Relaxed crystal structures

Pd3As (I-4), relaxed in r2SCAN:
{"group": "I-4", "cell": {"a": 10.06, "c": 4.842}, "sites": [["Pd", "8g", 0.0322, 0.1352, 0.2273], ["Pd", "8g", 0.076, 0.6119, 0.0103], ["Pd", "8g", 0.1723, 0.7208, 0.4947], ["As", "8g", 0.0446, 0.2181, 0.7297]]}

TiPd3 (P63/mmc), relaxed in r2SCAN:
{"group": "P6_3/mmc", "cell": {"a": 5.506, "c": 8.993}, "sites": [["Ti", "2a", 0, 0, 0], ["Ti", "2c", "1/3", "2/3", 0.25], ["Pd", "6g", 0.5, 0, 0], ["Pd", "6h", 0.8336, 0.6672, 0.25]]}

MgPd3 (I4/mmm), relaxed in r2SCAN:
{"group": "I4/mmm", "cell": {"a": 3.93, "c": 15.742}, "sites": [["Mg", "4e", 0, 0, 0.1234], ["Pd", "4c", 0, 0.5, 0], ["Pd", "4d", 0, 0.5, 0.25], ["Pd", "4e", 0, 0, 0.3746]]}

MgPd3 (I4/mmm), relaxed in BEEF-vdW:
{"group": "I4/mmm", "cell": {"a": 4.001, "c": 16.102}, "sites": [["Mg", "4e", 0, 0, 0.1238], ["Pd", "4c", 0, 0.5, 0], ["Pd", "4d", 0, 0.5, 0.25], ["Pd", "4e", 0, 0, 0.3747]]}

Pd3As (Pnma), relaxed in r2SCAN:
{"group": "Pnma", "cell": {"a": 6.442, "b": 7.507, "c": 5.197}, "sites": [["Pd", "4c", 0.0209, 0.25, 0.1053], ["Pd", "8d", 0.1768, 0.0575, 0.6535], ["As", "4c", 0.3828, 0.25, 0.9578]]}
